Relaxed structures from a DFT study of an ordered monolayer of the thiol C11H24S (R-SH → RS* + ½ H2, R = undecyl) on bare Au(111)

They can include metastable forms, forms that only their symmetry keeps from distorting, and reference structures, such as a clean host or a free molecule. Many lattices were held, and may come from another functional. Learned potentials proposed many of the starting structures, and made any amorphous part.

A slab (20 Au, 22 C, 46 H and 2 S atoms), relaxed in rev-vdW-DF2 with the first 10 atoms held:
90
Lattice="-1.4497 7.5328 0 -4.3491 -2.5109 0 0 0 42" pbc="T T F"
Au -4.349 -0.837 1
Au -1.45 -0.837 1
Au -2.899 1.674 1
Au -4.349 4.185 1
Au -1.45 4.185 1
Au -2.899 -1.674 3.367
Au -4.349 0.837 3.367
Au -1.45 0.837 3.367
Au -2.899 3.348 3.367
Au -1.45 5.859 3.367
Au -2.846 -0.053 5.712
Au -4.311 2.49 5.743
Au -5.731 4.996 5.748
Au -1.363 2.513 5.768
Au -2.847 4.95 5.803
Au -2.771 1.592 8.025
Au -2.823 6.654 8.082
Au -4.223 -0.931 8.187
Au -4.168 4.12 8.22
Au -1.311 4.076 8.278
S -5.111 3 10.239
S -4.616 -0.921 10.526
H -3.207 1.545 10.674
H -3.975 5.412 10.785
H -2.891 3.24 11.141
C -3.633 2.424 11.185
C -3.016 -1.294 11.324
H -2.349 -0.415 11.257
H -4.652 1.185 12.622
C -4.01 2.085 12.626
C -3.292 -1.687 12.77
H -5.356 4.926 12.773
H -2.131 1.078 13.024
H -4.613 2.904 13.061
H -2.832 4.865 13.078
H -3.904 -0.908 13.26
C -2.769 1.847 13.497
H -2.158 2.77 13.515
C -3.466 5.62 13.581
H -2.871 6.552 13.597
H -3.675 0.488 14.92
C -3.097 1.432 14.934
H -4.339 4.232 14.986
C -3.771 5.181 15.011
H -1.171 0.525 15.333
H -3.764 2.185 15.396
H -1.843 4.282 15.403
H -2.997 -1.613 15.483
C -1.855 1.252 15.811
H -1.297 2.206 15.855
C -2.53 5.006 15.881
H -1.975 5.963 15.927
H -2.714 -0.176 17.192
C -2.173 0.789 17.234
H -3.4 3.578 17.249
C -2.86 4.543 17.299
H -0.233 -0.076 17.655
H -2.874 1.504 17.706
H -0.924 3.682 17.732
H -3.566 5.258 17.762
C -0.939 0.635 18.125
H -0.402 1.601 18.179
C -1.635 4.392 18.197
H -1.1 5.359 18.256
H -1.807 -0.807 19.483
C -1.272 0.161 19.54
H -2.514 2.949 19.544
C -1.981 3.917 19.607
H -1.986 0.868 20.004
H -5.135 4.325 19.985
H -4.399 0.547 20.062
H -2.698 4.624 20.065
C -0.052 0.009 20.448
H -3.868 -1.535 20.515
C -0.766 3.766 20.521
H -4.581 2.221 20.587
H -1.674 2.328 21.847
H -2.401 6.097 21.775
C -1.123 3.283 21.928
C -1.853 7.054 21.855
H -1.107 0.233 22.323
H -4.254 3.673 22.301
H -3.522 -0.096 22.369
H -1.825 3.998 22.394
C -4.253 0.587 22.831
C -4.983 4.362 22.757
H -4.467 5.32 22.93
H -3.741 1.546 23.01
H -5.262 3.951 23.741
H -4.532 0.168 23.811

A slab (20 Au, 22 C, 46 H and 2 S atoms), relaxed in rev-vdW-DF2 with the first 10 atoms held:
90
Lattice="-1.4497 7.5328 0 -4.3491 -2.5109 0 0 0 42" pbc="T T F"
Au -4.349 -0.837 1
Au -1.45 -0.837 1
Au -2.899 1.674 1
Au -4.349 4.185 1
Au -1.45 4.185 1
Au -2.899 -1.674 3.367
Au -4.349 0.837 3.367
Au -1.45 0.837 3.367
Au -2.899 3.348 3.367
Au -1.45 5.859 3.367
Au -2.85 -0.052 5.736
Au -4.374 2.527 5.715
Au -1.41 2.51 5.696
Au -5.768 5.029 5.798
Au -2.887 4.979 5.864
Au -2.9 1.698 7.96
Au -4.338 -0.82 8.146
Au -1.5 -0.802 8.199
Au -1.513 4.167 8.226
Au -4.352 4.106 8.281
S -4.89 0.511 10.231
S -1.619 6.964 10.265
H -2.086 1.202 10.675
H -2.585 4.782 10.763
H -2.787 2.771 11.14
C -1.87 2.158 11.174
C -2.579 5.757 11.268
H -3.618 6.138 11.257
H -0.467 1.332 12.585
C -1.404 1.921 12.609
H -1.101 5.097 12.698
C -2.062 5.646 12.694
H -2.687 0.211 12.97
H -1.153 2.883 13.09
H -3.338 3.953 13.124
H -1.851 6.649 13.106
C -2.457 1.184 13.444
H -3.406 1.754 13.426
H -4.044 5.511 13.536
C -3.098 4.936 13.569
H -1.09 0.376 14.92
C -2.027 0.967 14.897
C -2.674 4.748 15.022
H -1.737 4.158 15.063
H -3.343 -0.707 15.29
H -1.775 1.941 15.356
H -4 3.082 15.391
H -2.43 5.728 15.472
C -3.09 0.269 15.746
H -4.026 0.862 15.717
H -4.684 4.651 15.812
C -3.751 4.055 15.855
H -1.748 -0.543 17.24
C -2.677 0.059 17.204
C -3.358 3.838 17.314
H -2.431 3.234 17.358
H -4.024 -1.59 17.59
H -2.416 1.034 17.658
H -4.712 2.187 17.66
H -3.103 4.808 17.779
C -3.755 -0.62 18.049
H -4.68 -0.01 18.019
C -4.45 3.152 18.133
H -5.374 3.763 18.094
C -3.345 -0.843 19.506
H -3.873 6.077 19.536
H -3.142 2.298 19.624
C -4.059 2.918 19.591
H -0.358 0.03 19.882
H -1.081 3.793 19.939
H -3.073 0.125 19.965
H -3.785 3.881 20.06
C -4.428 -1.517 20.348
H -0.998 1.612 20.328
C -5.155 2.243 20.413
H -1.723 5.374 20.382
C -4.013 -1.761 21.8
H -4.545 5.155 21.81
H -3.842 1.377 21.888
C -4.759 1.995 21.87
H -1.821 2.881 22.208
H -2.516 6.654 22.162
H -3.734 -0.802 22.271
H -4.483 2.953 22.345
C -0.75 0.066 22.628
H -1.644 0.704 22.715
C -1.506 3.822 22.683
H -2.4 4.463 22.764
H -0.404 -0.161 23.649
H -1.171 3.59 23.707

A slab (20 Au, 22 C, 46 H and 2 S atoms), relaxed in rev-vdW-DF2 with the first 10 atoms held:
90
Lattice="-1.4497 7.5328 0 -4.3491 -2.5109 0 0 0 42" pbc="T T F"
Au -4.349 -0.837 1
Au -1.45 -0.837 1
Au -2.899 1.674 1
Au -4.349 4.185 1
Au -1.45 4.185 1
Au -2.899 -1.674 3.367
Au -4.349 0.837 3.367
Au -1.45 0.837 3.367
Au -2.899 3.348 3.367
Au -1.45 5.859 3.367
Au -2.83 -0.018 5.743
Au -5.749 4.989 5.737
Au -4.302 2.474 5.794
Au -1.456 2.5 5.753
Au -2.82 5.004 5.76
Au -4.333 -0.829 8.009
Au -4.201 4.107 8.068
Au -1.386 4.089 8.233
Au -2.656 6.696 8.193
Au -2.771 1.539 8.285
S -4.032 5.694 9.967
S -4.272 1.936 10.247
H -2.56 4.159 11.11
H -3.871 -0.236 11.324
C -3.177 5.008 11.439
C -4.228 0.75 11.662
H -1.411 6.199 11.689
H -0.915 3.154 12.025
H -3.998 4.616 12.062
H -1.444 -0.514 12.2
C -2.373 6.046 12.207
H -2.278 1.33 12.379
C -3.327 1.377 12.727
H -3.564 2.453 12.798
H -1.83 4.536 13.673
C -2.169 5.59 13.656
H -3.212 -0.303 14.12
C -3.438 0.78 14.136
H -4.509 3.748 14.095
H -3.15 5.596 14.168
H -5.737 5.003 14.271
H -4.48 0.873 14.495
C -5.537 3.929 14.456
H -1.447 1.288 14.807
H -2.617 2.595 14.965
C -2.491 1.502 15.101
C -1.253 6.163 15.956
H -1.153 5.073 16.131
H -2.256 6.435 16.335
H -3.533 4.063 16.425
H -4.587 5.473 16.512
C -2.672 1.178 16.585
H -2.614 0.084 16.744
C -4.536 4.393 16.754
H -3.686 1.476 16.91
H -0.617 1.53 17.157
H -1.64 2.963 17.232
C -1.624 1.878 17.454
C -4.662 4.211 18.265
H -4.649 3.13 18.508
H -5.649 4.581 18.6
H -2.573 4.541 18.708
H -3.563 5.998 18.768
C -1.802 1.678 18.96
C -3.557 4.924 19.039
H -1.805 0.595 19.193
H -2.796 2.051 19.27
H -4.072 -0.522 19.469
H -0.707 3.451 19.537
C -0.714 2.37 19.782
C -3.667 4.788 20.557
H -3.674 3.715 20.833
H -1.566 5.087 20.946
H -4.639 5.192 20.897
H -2.524 6.562 20.998
C -0.87 2.196 21.293
C -2.531 5.496 21.293
H -0.864 1.117 21.541
H -1.863 2.568 21.61
H -3.14 0.037 21.756
H -4.155 1.471 21.894
C -4.129 0.385 22.104
C -2.624 5.385 22.813
H -2.634 4.329 23.132
H -3.547 5.852 23.191
H -1.771 5.877 23.31
C -4.261 0.149 23.608
H -4.227 -0.928 23.843
H -0.869 3.049 23.99
H -3.451 0.64 24.17

A slab (12 Au, 11 C, 23 H and 1 S atoms), relaxed in rev-vdW-DF2 with the first 6 atoms held:
47
Lattice="0 5.0219 0 -4.3491 -2.5109 0 0 0 42" pbc="T T F"
Au -1.45 -0.837 1
Au -2.899 1.674 1
Au 0 1.674 1
Au -2.899 -1.674 3.367
Au -1.45 0.837 3.367
Au 0 3.348 3.367
Au -4.317 -2.489 5.726
Au -2.937 0.043 5.776
Au -1.433 2.466 5.778
Au -1.459 -0.827 7.978
Au -2.917 1.603 8.263
Au -0.085 1.701 8.281
S -3.504 -2.011 10.237
H -0.823 3.774 10.481
C -0.468 4.589 11.13
H -1.315 0.254 11.303
H -3.349 0.924 12.207
C -4.263 1.507 12.43
H -1.19 2.278 12.433
H -3.96 2.326 13.109
C -0.93 3.105 13.12
H -1.873 3.659 13.292
H -3.806 -0.497 14.269
H -1.613 0.732 14.42
C -0.419 2.536 14.442
C -1.401 1.574 15.107
H -0.188 3.367 15.137
H -2.372 2.087 15.258
H -4.28 -1.99 16.295
H -2.082 -0.787 16.443
C -0.904 1.031 16.445
C -1.88 0.069 17.117
H -0.695 1.877 17.128
H -2.856 0.576 17.256
H -0.411 4.06 18.325
C -1.383 -0.449 18.466
H -2.563 2.758 18.502
H -1.173 0.411 19.13
C -2.36 3.626 19.159
H -3.334 -0.885 19.29
H -0.895 2.611 20.383
C -1.864 3.129 20.518
H -3.071 1.312 20.592
C -2.854 2.197 21.213
H -1.654 3.998 21.167
H -3.812 2.709 21.401
H -2.468 1.841 22.181

A slab (12 Au, 11 C, 23 H and 1 S atoms), relaxed in rev-vdW-DF2 with the first 6 atoms held:
47
Lattice="0 5.0219 0 -4.3491 -2.5109 0 0 0 42" pbc="T T F"
Au -1.45 -0.837 1
Au -2.899 1.674 1
Au 0 1.674 1
Au -2.899 -1.674 3.367
Au -1.45 0.837 3.367
Au 0 3.348 3.367
Au -0.002 4.978 5.723
Au -2.848 0.002 5.787
Au -1.506 2.514 5.768
Au -0.024 1.65 7.977
Au -1.519 -0.852 8.286
Au -2.86 1.671 8.28
S -0.032 4.324 10.259
H -3.704 -0.513 10.453
C -4.218 0.195 11.122
H -0.885 2.318 11.309
H -2.463 0.868 12.181
C -3.427 0.376 12.413
H -2.576 3.413 12.413
C -3.149 -0.961 13.103
H -3.973 1.051 13.098
H -4.105 -1.49 13.287
H -1.454 -0.239 14.237
C -2.39 -0.803 14.42
H -1.445 2.273 14.394
H -2.983 -0.181 15.117
C -2.052 2.887 15.087
H -2.986 2.314 15.256
H -0.38 3.622 16.249
H -0.348 1.104 16.395
C -1.311 3.044 16.414
C -0.969 1.713 17.081
H -1.922 3.654 17.106
H -1.901 1.134 17.237
H -3.662 -0.058 18.262
C -0.245 1.875 18.417
H -3.627 2.449 18.424
C -4.26 -1.961 19.098
H -0.867 2.489 19.096
H -0.842 -0.032 19.243
H -2.619 -1.221 20.294
C -3.554 -1.793 20.444
H -2.598 1.267 20.489
H -4.183 -1.173 21.109
C -3.241 1.899 21.125
H -4.164 1.33 21.327
H -2.722 2.045 22.087

A slab (12 Au, 11 C, 23 H and 1 S atoms), relaxed in rev-vdW-DF2 with the first 6 atoms held:
47
Lattice="0 5.0219 0 -4.3491 -2.5109 0 0 0 42" pbc="T T F"
Au -1.45 -0.837 1
Au -2.899 1.674 1
Au 0 1.674 1
Au -2.899 -1.674 3.367
Au -1.45 0.837 3.367
Au 0 3.348 3.367
Au -0.034 0.024 5.719
Au -2.92 -0.036 5.774
Au -1.421 2.553 5.781
Au -2.914 1.686 7.992
Au -1.428 4.088 8.249
Au -4.246 -0.809 8.268
S -0.999 0.563 10.165
H -3.425 1.69 10.804
C -4.234 2.202 11.348
H -1.069 2.925 11.495
H -3.784 -2.034 11.981
C -0.735 3.743 12.161
H -1.653 -0.759 12.496
H -3.456 0.123 13.081
C -0.031 3.158 13.388
H -1.226 1.358 13.469
H -4.059 1.465 14.063
C -0.948 2.194 14.14
H -1.9 2.713 14.371
H -3.757 -1.39 15.228
C -0.366 1.637 15.438
H -1.554 -0.171 15.471
C -1.321 0.676 16.145
H -0.114 2.475 16.117
H -2.287 1.192 16.318
H -4.177 2.135 17.314
C -0.797 0.137 17.476
H -1.981 3.349 17.481
C -1.775 -0.819 18.156
H -0.577 0.983 18.154
H -2.747 -0.305 18.29
H -0.318 3.172 19.388
H -2.461 1.861 19.493
C -1.295 3.68 19.51
H -1.109 -0.488 20.19
C -2.285 2.719 20.167
H -3.263 -1.796 20.27
H -0.861 1.682 21.457
C -1.823 2.218 21.534
H -2.555 1.528 21.982
H -1.677 3.056 22.236

A slab (28 Au, 22 C, 46 H and 2 S atoms), relaxed in rev-vdW-DF2 with the first 14 atoms held:
98
Lattice="-2.8994 10.0437 0 -4.3491 -2.5109 0 0 0 42" pbc="T T F"
Au -4.349 -0.837 1
Au -1.45 -0.837 1
Au -2.899 1.674 1
Au -4.349 4.185 1
Au -1.45 4.185 1
Au -5.799 6.696 1
Au -2.899 6.696 1
Au -2.899 -1.674 3.367
Au -4.349 0.837 3.367
Au -1.45 0.837 3.367
Au -5.799 3.348 3.367
Au -2.899 3.348 3.367
Au -4.349 5.859 3.367
Au -2.899 8.37 3.367
Au -2.861 -0.024 5.709
Au -1.411 2.56 5.74
Au -4.343 7.547 5.749
Au -4.349 2.533 5.761
Au -2.89 4.984 5.791
Au -5.741 5.056 5.788
Au -2.891 10.004 5.804
Au -2.78 1.616 8.038
Au -2.827 6.689 8.033
Au -4.279 -0.817 8.08
Au -1.331 4.094 8.259
Au -4.154 4.184 8.309
Au -5.697 6.585 8.283
Au -4.182 9.247 8.266
S -5.142 2.951 10.232
S -5.298 8.156 10.166
H -3.083 1.669 10.606
H -3.34 6.812 10.772
H -4.897 0.057 11.05
C -3.938 1.976 11.235
H -5.386 5.477 11.286
C -4.185 7.252 11.327
C -4.643 0.776 11.855
H -3.565 2.67 12.008
C -5.013 6.192 12.041
H -3.786 8.011 12.026
H -1.258 3.619 12.289
H -2.863 -0.273 12.513
H -5.906 6.668 12.487
H -0.444 0.668 12.727
H -3.346 4.965 12.681
C -3.824 0.074 12.939
H -5.485 3.664 12.983
C -4.25 5.43 13.124
C -4.59 -1.108 13.532
H -3.571 0.794 13.742
C -5.128 4.357 13.769
H -1.236 1.755 13.872
H -3.885 6.131 13.9
H -6.04 4.835 14.176
H -5.796 7.87 14.379
H -3.498 3.127 14.497
H -3.471 8.867 14.462
H -1.243 4.263 14.649
C -3.889 -1.802 14.699
C -4.44 3.568 14.88
C -3.264 9.6 15.268
H -3.688 -1.063 15.5
C -5.322 2.461 15.456
H -1.358 -0.061 15.577
H -4.137 4.258 15.691
H -1.929 5.409 15.801
H -5.977 5.971 16.145
H -3.706 7.034 16.182
H -3.698 1.285 16.275
H -1.42 2.364 16.327
C -2.614 8.88 16.45
C -4.673 1.695 16.607
C -3.48 7.748 17
C -1.196 3.075 17.147
H -6.756 7.1 17.255
H -4.46 8.158 17.314
H -4.435 2.399 17.43
H -2.174 3.485 17.462
H -6.224 4.065 17.863
H -3.955 5.156 17.878
H -3.938 -0.612 18
H -1.677 0.487 18.033
C -2.853 6.992 18.172
C -4.915 -0.194 18.315
C -3.739 5.865 18.701
C -1.447 1.191 18.854
H -4.718 6.283 19
H -2.635 7.7 18.994
H -4.686 0.515 19.135
H -2.419 1.611 19.173
H -2.144 4.68 19.599
H -7.085 7.536 19.722
C -3.119 5.114 19.877
C -0.807 0.436 20.018
H -3.766 4.292 20.222
H -1.448 -0.387 20.372
H -2.949 5.789 20.732
H -0.621 1.109 20.871

A slab (28 Au, 22 C, 46 H and 2 S atoms), relaxed in rev-vdW-DF2 with the first 14 atoms held:
98
Lattice="-2.8994 10.0437 0 -4.3491 -2.5109 0 0 0 42" pbc="T T F"
Au -4.349 -0.837 1
Au -1.45 -0.837 1
Au -2.899 1.674 1
Au -4.349 4.185 1
Au -1.45 4.185 1
Au -5.799 6.696 1
Au -2.899 6.696 1
Au -2.899 -1.674 3.367
Au -4.349 0.837 3.367
Au -1.45 0.837 3.367
Au -5.799 3.348 3.367
Au -2.899 3.348 3.367
Au -4.349 5.859 3.367
Au -2.899 8.37 3.367
Au -4.344 -2.467 5.749
Au -5.788 5.01 5.676
Au -2.859 4.973 5.725
Au -4.32 7.592 5.734
Au -4.324 2.471 5.793
Au -1.427 2.49 5.807
Au -2.885 0.014 5.925
Au -5.701 6.638 8.023
Au -4.393 4.233 8.056
Au -2.834 6.596 8.108
Au -1.267 4.196 8.203
Au -4.185 9.028 8.246
Au -4.132 -0.873 8.337
Au -2.771 1.611 8.3
S -2.681 3.389 10.06
S -0.571 0.193 10.241
H -5.762 6.406 10.593
H -3.282 7.302 10.887
C -6.64 6.678 11.205
H -0.895 2.468 11.413
H -3 0.985 11.516
C -1.909 2.832 11.639
C -3.019 7.961 11.739
H -6.294 7.325 12.032
H -3.977 8.284 12.191
C -2.764 1.747 12.282
H -1.832 3.734 12.268
H -5.658 4.235 12.306
H -3.73 2.179 12.607
H -3.37 5.352 12.668
C -2.212 7.18 12.779
H -1.084 0.679 13.11
H -3.134 -0.789 13.209
C -3.044 6.079 13.438
C -2.061 1.065 13.456
H -6.196 5.363 13.562
H -3.975 6.527 13.839
C -2.882 -0.087 14.029
H -5.73 2.393 14.194
H -1.837 1.798 14.252
H -3.852 0.297 14.401
H -3.474 3.527 14.485
C -2.32 5.355 14.573
H -4.107 8.801 14.766
H -6.154 7.342 14.929
C -2.167 -0.842 15.147
C -3.168 4.274 15.242
H -2.005 6.096 15.334
H -4.109 4.723 15.615
C -5.897 8.062 15.732
H -1.897 -0.135 15.955
H -1.487 3.161 16.035
H -3.966 -1.58 16.093
H -3.528 1.697 16.253
C -2.453 3.569 16.395
H -4.241 6.905 16.509
H -6.304 5.476 16.696
C -5.198 7.326 16.873
C -3.267 2.443 17.03
H -2.187 4.312 17.171
H -4.232 2.845 17.394
C -6.048 6.215 17.482
H -4.926 8.051 17.663
H -1.556 1.378 17.818
H -2.665 9.149 17.82
H -3.54 -0.157 17.999
C -2.537 1.747 18.179
H -4.392 5.099 18.318
H -2.096 6.15 18.426
C -5.371 5.498 18.65
C -3.314 0.581 18.79
H -2.305 2.489 18.969
H -4.293 0.942 19.156
C -6.209 4.361 19.232
H -5.143 6.231 19.447
H -1.574 -0.469 19.59
H -2.833 7.272 19.571
C -2.556 -0.098 19.931
H -4.541 3.232 20.071
H -3.115 -0.956 20.341
C -5.518 3.637 20.386
H -2.371 0.608 20.757
H -1.775 5.308 20.762
H -5.336 4.322 21.23

A slab (28 Au, 22 C, 46 H and 2 S atoms), relaxed in rev-vdW-DF2 with the first 14 atoms held:
98
Lattice="-2.8994 10.0437 0 -4.3491 -2.5109 0 0 0 42" pbc="T T F"
Au -4.349 -0.837 1
Au -1.45 -0.837 1
Au -2.899 1.674 1
Au -4.349 4.185 1
Au -1.45 4.185 1
Au -5.799 6.696 1
Au -2.899 6.696 1
Au -2.899 -1.674 3.367
Au -4.349 0.837 3.367
Au -1.45 0.837 3.367
Au -5.799 3.348 3.367
Au -2.899 3.348 3.367
Au -4.349 5.859 3.367
Au -2.899 8.37 3.367
Au -4.322 -2.451 5.735
Au -4.315 7.525 5.708
Au -2.914 0.028 5.766
Au -1.446 2.481 5.787
Au -4.297 2.566 5.787
Au -5.797 4.991 5.804
Au -2.9 5.043 5.755
Au -1.385 4.197 8.033
Au -4.244 9.186 8.037
Au -5.744 6.748 8.071
Au -4.311 -0.88 8.276
Au -2.797 1.732 8.293
Au -4.331 4.15 8.314
Au -2.82 6.77 8.265
S -3.236 0.205 10.208
S -3.394 5.422 10.247
H -5.465 6.695 10.589
H -5.206 1.56 10.743
H -3.67 8.313 11.074
C -4.62 6.387 11.23
C -4.379 1.121 11.325
H -3.184 2.902 11.312
C -3.929 7.586 11.869
H -4.802 0.369 12.016
H -5.005 5.687 11.992
C -3.568 2.183 12.057
H -2.969 7.255 12.314
H -2.828 -1.433 12.515
H -2.682 1.709 12.519
H -5.252 3.399 12.677
H -0.912 0.154 12.753
C -4.767 8.272 12.949
H -3.12 4.707 13.015
C -4.353 2.938 13.131
C -1.12 -0.584 13.554
H -5.02 7.545 13.745
C -3.486 4.01 13.793
H -4.725 2.231 13.899
H -3.026 9.116 13.907
H -2.579 3.532 14.21
H -2.834 0.466 14.378
H -0.827 1.997 14.49
H -5.125 5.24 14.503
C -1.843 0.102 14.713
H -3.028 6.606 14.691
C -4.19 4.795 14.897
C -1.035 1.261 15.293
H -2.05 -0.638 15.51
C -3.313 5.896 15.491
H -4.391 -1.625 15.611
H -4.506 4.101 15.7
H -2.363 5.453 15.849
H -4.979 1.319 16.208
H -2.688 2.364 16.158
H -4.945 7.072 16.292
H -2.877 8.504 16.367
C -1.701 1.972 16.469
C -3.975 6.662 16.636
C -5.197 0.601 17.024
C -3.109 7.793 17.184
H -4.213 0.201 17.336
H -1.908 1.241 17.273
H -4.222 5.959 17.455
H -2.134 7.384 17.508
H -4.767 3.2 17.896
H -2.47 4.254 17.891
H -4.723 8.969 18.021
H -4.085 -2.176 18.083
C -1.484 3.857 18.197
C -3.751 8.549 18.346
C -4.967 2.489 18.72
C -2.874 9.671 18.898
H -3.979 2.09 19.017
H -1.686 3.146 19.019
H -6.255 6.736 19.221
H -3.991 7.839 19.161
H -2.235 6.148 19.626
H -1.593 0.805 19.762
C -5.596 3.23 19.898
C -0.622 0.375 20.06
H -4.967 4.071 20.233
H -4.335 -1.311 20.419
H -5.741 2.556 20.757
H -0.809 -0.3 20.91
